Relaxed surfaces of SrAc2Bi9 (P4/mmm)

Miller indices refer to the conventional cell with roughly a = 5.0 Å, c = 15.7 Å. A slab's termination, or an adsorbate's site, needn't be the most stable one. Unless it was free, the lattice is the bulk crystal's, which may come from another functional.

A (113) slab with Ac6Bi18 beyond the crystal's formula (18 Ac, 72 Bi and 6 Sr atoms), relaxed in r2SCAN+rVV10:
96
Lattice="14.2235 0 0 3.5559 18.6205 0 0 0 24.5949" pbc="T T F"
Bi 7.098 2.039 7.833
Bi 14.216 2.013 7.843
Bi 1.89 5.247 7.849
Bi 12.37 17.684 7.833
Bi 12.314 5.224 7.871
Bi 5.195 5.291 7.858
Bi 9.021 5.25 7.868
Bi 3.558 8.276 7.861
Bi 10.675 8.271 7.861
Sr 3.567 14.528 7.908
Bi 7.101 14.491 7.938
Bi 5.241 17.678 7.912
Bi 8.951 17.695 7.852
Bi 16.101 17.664 7.926
Bi 5.425 11.472 7.969
Bi 8.842 11.471 7.973
Bi 12.53 11.469 7.997
Bi 15.909 11.462 8.001
Bi 14.247 14.5 7.963
Ac 3.578 2.126 8.096
Ac 10.623 2.088 8.102
Ac 7.135 8.28 8.116
Ac 14.206 8.257 8.13
Ac 10.669 14.599 8.13
Bi 3.563 12.561 10.739
Bi 5.307 15.575 10.708
Bi 16.042 15.571 10.715
Bi 3.572 0.102 10.831
Bi 1.784 3.23 10.759
Bi 5.313 3.201 10.823
Bi 8.891 3.22 10.813
Bi 12.402 3.209 10.775
Bi 8.85 9.449 10.826
Bi 12.501 9.438 10.85
Bi 5.351 9.467 10.777
Bi 15.956 9.452 10.808
Bi 10.676 12.5 10.812
Bi 8.894 15.568 10.844
Ac 7.129 0.079 10.894
Bi 10.686 0.095 10.852
Ac 3.531 6.343 10.925
Bi 7.1 6.337 10.881
Ac 10.671 6.343 10.933
Bi 14.213 6.367 10.913
Bi 12.451 15.554 10.855
Ac 14.235 0.134 10.963
Sr 7.114 12.531 10.975
Sr 14.235 12.526 11.009
Ac 14.212 4.227 13.632
Sr 3.545 10.455 13.586
Sr 10.665 10.45 13.619
Bi 3.538 4.265 13.743
Ac 7.094 4.281 13.701
Bi 5.329 7.428 13.74
Bi 5.279 13.544 13.745
Bi 3.566 16.614 13.682
Ac 7.109 16.638 13.662
Bi 10.679 16.644 13.713
Ac 14.248 16.639 13.67
Bi 5.333 1.141 13.782
Bi 12.44 1.13 13.836
Bi 1.821 1.152 13.82
Bi 8.911 1.159 13.772
Bi 10.651 4.259 13.764
Bi 8.886 7.413 13.751
Bi 7.103 10.481 13.783
Bi 8.929 13.533 13.769
Bi 12.429 13.514 13.818
Bi 16.046 13.529 13.787
Bi 1.738 7.411 13.88
Bi 12.472 7.406 13.887
Bi 14.216 10.42 13.856
Ac 10.645 2.235 16.499
Ac 3.6 2.272 16.493
Ac 7.11 8.382 16.465
Ac 3.574 14.725 16.465
Ac 10.645 14.701 16.479
Bi 3.532 8.481 16.632
Bi 5.249 11.512 16.598
Bi 8.937 11.51 16.622
Bi 12.354 11.509 16.626
Bi 16.093 11.519 16.594
Bi 1.679 5.317 16.669
Bi 8.828 5.286 16.743
Bi 12.538 5.303 16.682
Bi 10.678 8.49 16.657
Sr 14.213 8.453 16.687
Bi 7.105 14.71 16.734
Bi 14.221 14.705 16.734
Bi 8.758 17.731 16.727
Bi 12.585 17.691 16.737
Bi 15.889 17.734 16.746
Bi 5.466 17.757 16.724
Bi 7.126 2.322 16.762
Bi 14.231 2.348 16.752
Bi 5.409 5.297 16.762

A (113) slab with Ac6Bi18 beyond the crystal's formula (10 Ac, 36 Bi and 2 Sr atoms), relaxed in r2SCAN+rVV10:
48
Lattice="7.1117 0 0 3.5559 18.6205 0 0 0 24.5949" pbc="T T F"
Bi 7.105 1.993 7.828
Bi 1.895 5.236 7.842
Bi 5.195 5.249 7.839
Bi 3.554 8.243 7.84
Bi 7.111 14.541 7.939
Bi 5.283 17.662 7.89
Bi 8.937 17.665 7.899
Bi 5.387 11.444 7.971
Bi 8.86 11.43 7.974
Ac 3.55 2.089 8.088
Ac 7.108 8.284 8.115
Ac 3.555 14.543 8.125
Bi 1.787 3.217 10.777
Bi 5.306 3.201 10.787
Bi 5.373 9.442 10.833
Bi 8.854 9.446 10.821
Bi 3.565 12.483 10.822
Bi 5.33 15.582 10.824
Bi 8.911 15.583 10.838
Bi 3.57 0.119 10.855
Ac 7.122 0.116 10.935
Ac 3.55 6.332 10.909
Bi 7.105 6.331 10.867
Sr 7.119 12.533 10.956
Sr 3.549 10.448 13.639
Bi 3.541 4.241 13.74
Ac 7.101 4.244 13.66
Ac 7.118 16.649 13.686
Bi 3.563 16.651 13.728
Bi 5.325 1.143 13.818
Bi 1.806 1.16 13.808
Bi 1.756 7.398 13.757
Bi 5.337 7.399 13.771
Bi 7.103 10.499 13.773
Bi 5.295 13.539 13.762
Bi 8.925 13.535 13.774
Ac 3.562 2.272 16.507
Ac 7.112 8.438 16.47
Ac 3.56 14.697 16.48
Bi 5.281 11.538 16.624
Bi 8.92 11.551 16.621
Bi 1.731 5.316 16.696
Bi 5.384 5.319 16.705
Bi 3.556 8.44 16.656
Bi 7.118 2.367 16.767
Bi 7.114 14.738 16.755
Bi 5.473 17.732 16.756
Bi 8.773 17.746 16.753

A (113) slab (6 Ac, 27 Bi and 3 Sr atoms), relaxed in RPBE:
36
Lattice="7.2756 0 0 3.6378 18.9679 0 0 0 21.7821" pbc="T T F"
Bi 1.867 5.322 7.806
Bi 5.388 5.324 7.808
Bi 3.624 8.35 7.815
Bi 7.264 2.087 7.897
Bi 5.446 18.021 7.931
Bi 9.129 18.035 7.929
Bi 5.3 11.504 8.044
Bi 9.235 11.51 8.048
Sr 3.65 14.833 8.146
Bi 7.288 15.104 8.06
Ac 3.631 2.221 8.202
Ac 7.262 8.355 8.215
Bi 3.655 0.074 10.841
Ac 3.62 6.338 10.836
Ac 0.017 0.072 10.946
Bi 1.819 3.205 10.891
Bi 5.457 3.205 10.891
Bi 7.259 6.335 10.941
Bi 5.452 9.545 10.893
Bi 9.08 9.544 10.885
Bi 3.638 12.689 10.891
Sr 7.276 12.689 10.891
Bi 5.471 15.834 10.897
Bi 9.099 15.833 10.89
Ac 7.283 4.188 13.58
Sr 3.626 10.545 13.636
Ac 7.289 17.022 13.567
Bi 7.264 10.273 13.722
Bi 5.316 13.867 13.734
Bi 9.251 13.874 13.738
Bi 3.649 4.322 13.885
Bi 5.422 7.342 13.853
Bi 1.83 7.357 13.851
Bi 1.771 1.088 13.976
Bi 5.525 1.086 13.974
Bi 3.652 17.028 13.967

A (113) slab with O added as an adsorbate (6 Ac, 27 Bi, 1 O and 3 Sr atoms), relaxed in RPBE with the first 24 atoms held:
37
Lattice="7.2756 0 0 3.6378 18.9679 0 0 0 21.7821" pbc="T T F"
Bi 7.264 2.087 6.647
Bi 1.867 5.322 6.556
Bi 5.388 5.324 6.558
Bi 3.624 8.35 6.565
Bi 5.446 18.021 6.681
Bi 9.129 18.035 6.679
Bi 5.3 11.504 6.794
Bi 9.235 11.51 6.798
Bi 7.288 15.104 6.81
Sr 3.65 14.833 6.896
Ac 3.631 2.221 6.952
Ac 7.262 8.355 6.965
Bi 3.655 0.074 9.591
Bi 1.819 3.205 9.641
Bi 5.457 3.205 9.641
Ac 3.62 6.338 9.586
Bi 5.452 9.545 9.643
Bi 9.08 9.544 9.635
Bi 3.638 12.689 9.641
Sr 7.276 12.689 9.641
Bi 5.471 15.834 9.647
Bi 9.099 15.833 9.64
Ac 0.017 0.072 9.696
Bi 7.259 6.335 9.691
Ac 7.295 16.974 12.319
Sr 3.677 10.748 12.444
Bi 3.851 4.099 12.487
Bi 7.264 10.332 12.457
Bi 5.436 13.869 12.515
Bi 9.214 13.904 12.523
Ac 7.459 4.307 12.595
Bi 5.309 7.449 12.556
Bi 1.819 1.055 12.71
Bi 5.562 1.077 12.686
Bi 1.914 7.487 12.718
Bi 3.67 16.989 12.719
O 8.311 5.87 13.885

A (113) slab with O added as an adsorbate (6 Ac, 27 Bi, 1 O and 3 Sr atoms), relaxed in RPBE with the first 24 atoms held:
37
Lattice="7.2756 0 0 3.6378 18.9679 0 0 0 21.7821" pbc="T T F"
Bi 7.264 2.087 6.647
Bi 1.867 5.322 6.556
Bi 5.388 5.324 6.558
Bi 3.624 8.35 6.565
Bi 5.446 18.021 6.681
Bi 9.129 18.035 6.679
Bi 5.3 11.504 6.794
Bi 9.235 11.51 6.798
Bi 7.288 15.104 6.81
Sr 3.65 14.833 6.896
Ac 3.631 2.221 6.952
Ac 7.262 8.355 6.965
Bi 3.655 0.074 9.591
Bi 1.819 3.205 9.641
Bi 5.457 3.205 9.641
Ac 3.62 6.338 9.586
Bi 5.452 9.545 9.643
Bi 9.08 9.544 9.635
Bi 3.638 12.689 9.641
Sr 7.276 12.689 9.641
Bi 5.471 15.834 9.647
Bi 9.099 15.833 9.64
Ac 0.017 0.072 9.696
Bi 7.259 6.335 9.691
Ac 7.277 4.21 12.347
Sr 3.608 10.425 12.418
Bi 7.241 10.388 12.47
Bi 5.356 13.814 12.492
Bi 9.266 13.888 12.511
Ac 7.281 17.005 12.507
Bi 1.82 7.346 12.61
Bi 5.429 7.34 12.616
Bi 3.646 16.864 12.623
Bi 1.765 1.17 12.678
Bi 5.517 1.162 12.673
Bi 3.637 4.416 12.665
O 7.284 14.966 13.438

A (113) slab with CO added as an adsorbate (6 Ac, 27 Bi, 1 C, 1 O and 3 Sr atoms), relaxed in RPBE with the first 24 atoms held:
38
Lattice="7.2756 0 0 3.6378 18.9679 0 0 0 21.7821" pbc="T T F"
Bi 7.264 2.087 6.647
Bi 1.867 5.322 6.556
Bi 5.388 5.324 6.558
Bi 3.624 8.35 6.565
Bi 5.446 18.021 6.681
Bi 9.129 18.035 6.679
Bi 5.3 11.504 6.794
Bi 9.235 11.51 6.798
Bi 7.288 15.104 6.81
Sr 3.65 14.833 6.896
Ac 3.631 2.221 6.952
Ac 7.262 8.355 6.965
Bi 3.655 0.074 9.591
Bi 1.819 3.205 9.641
Bi 5.457 3.205 9.641
Ac 3.62 6.338 9.586
Bi 5.452 9.545 9.643
Bi 9.08 9.544 9.635
Bi 3.638 12.689 9.641
Sr 7.276 12.689 9.641
Bi 5.471 15.834 9.647
Bi 9.099 15.833 9.64
Ac 0.017 0.072 9.696
Bi 7.259 6.335 9.691
Ac 7.282 4.219 12.338
Sr 3.627 10.564 12.384
Ac 7.298 17.042 12.359
Bi 7.268 10.342 12.472
Bi 5.354 13.844 12.494
Bi 9.202 13.843 12.504
Bi 1.838 7.374 12.61
Bi 5.424 7.364 12.611
Bi 1.776 1.138 12.703
Bi 5.512 1.134 12.692
Bi 3.644 4.414 12.678
Bi 3.652 16.933 12.681
C 7.77 17.75 15.124
O 7.951 18.054 16.214

A (113) slab with CO added as an adsorbate (6 Ac, 27 Bi, 1 C, 1 O and 3 Sr atoms), relaxed in RPBE with the first 24 atoms held:
38
Lattice="7.2756 0 0 3.6378 18.9679 0 0 0 21.7821" pbc="T T F"
Bi 7.264 2.087 6.647
Bi 1.867 5.322 6.556
Bi 5.388 5.324 6.558
Bi 3.624 8.35 6.565
Bi 5.446 18.021 6.681
Bi 9.129 18.035 6.679
Bi 5.3 11.504 6.794
Bi 9.235 11.51 6.798
Bi 7.288 15.104 6.81
Sr 3.65 14.833 6.896
Ac 3.631 2.221 6.952
Ac 7.262 8.355 6.965
Bi 3.655 0.074 9.591
Bi 1.819 3.205 9.641
Bi 5.457 3.205 9.641
Ac 3.62 6.338 9.586
Bi 5.452 9.545 9.643
Bi 9.08 9.544 9.635
Bi 3.638 12.689 9.641
Sr 7.276 12.689 9.641
Bi 5.471 15.834 9.647
Bi 9.099 15.833 9.64
Ac 0.017 0.072 9.696
Bi 7.259 6.335 9.691
Ac 7.281 4.199 12.334
Ac 7.283 17.017 12.311
Sr 3.644 10.59 12.422
Bi 7.278 10.303 12.466
Bi 5.37 13.879 12.493
Bi 9.187 13.881 12.501
Bi 5.437 7.348 12.602
Bi 1.824 7.367 12.598
Bi 1.768 1.113 12.713
Bi 5.515 1.11 12.703
Bi 3.648 4.375 12.669
Bi 3.646 16.984 12.693
C 4.416 11.195 15.09
O 4.779 11.461 16.142

A (113) slab (6 Ac, 27 Bi and 3 Sr atoms), relaxed in RPBE with the first 24 atoms held:
36
Lattice="7.2756 0 0 3.6378 18.9679 0 0 0 21.7821" pbc="T T F"
Bi 7.264 2.087 6.647
Bi 1.867 5.322 6.556
Bi 5.388 5.324 6.558
Bi 3.624 8.35 6.565
Bi 5.446 18.021 6.681
Bi 9.129 18.035 6.679
Bi 5.3 11.504 6.794
Bi 9.235 11.51 6.798
Bi 7.288 15.104 6.81
Sr 3.65 14.833 6.896
Ac 3.631 2.221 6.952
Ac 7.262 8.355 6.965
Bi 3.655 0.074 9.591
Bi 1.819 3.205 9.641
Bi 5.457 3.205 9.641
Ac 3.62 6.338 9.586
Bi 5.452 9.545 9.643
Bi 9.08 9.544 9.635
Bi 3.638 12.689 9.641
Sr 7.276 12.689 9.641
Bi 5.471 15.834 9.647
Bi 9.099 15.833 9.64
Ac 0.017 0.072 9.696
Bi 7.259 6.335 9.691
Ac 7.279 4.206 12.334
Ac 7.285 17.022 12.308
Sr 3.626 10.568 12.384
Bi 7.267 10.346 12.473
Bi 5.357 13.848 12.5
Bi 9.194 13.851 12.508
Bi 1.831 7.372 12.607
Bi 5.43 7.364 12.61
Bi 1.776 1.124 12.699
Bi 5.506 1.12 12.69
Bi 3.642 4.406 12.678
Bi 3.647 16.942 12.681

A (001) slab (4 Ac, 18 Bi and 2 Sr atoms), relaxed in r2SCAN+rVV10 with the first 12 atoms held:
24
Lattice="7.1117 0 0 0 7.1117 0 0 0 31.0619" pbc="T T F"
Bi 1.778 1.778 12.898
Bi 5.334 1.778 12.898
Bi 1.778 5.334 12.898
Bi 5.334 5.334 12.898
Ac 0 0 15.493
Bi 3.556 0 15.465
Bi 0 3.556 15.465
Ac 3.556 3.556 15.493
Bi 1.778 1.778 18.03
Bi 5.334 1.778 18.03
Bi 1.778 5.334 18.03
Bi 5.334 5.334 18.03
Bi 5.334 1.778 8.017
Bi 5.334 5.334 8.017
Bi 3.763 0 10.07
Bi 6.905 3.556 10.07
Sr 0.144 0 10.432
Sr 3.412 3.556 10.432
Ac 0.018 0 20.47
Ac 3.538 3.556 20.47
Bi 3.427 0 21.118
Bi 0.129 3.556 21.118
Bi 1.778 1.778 23.14
Bi 1.778 5.334 23.14
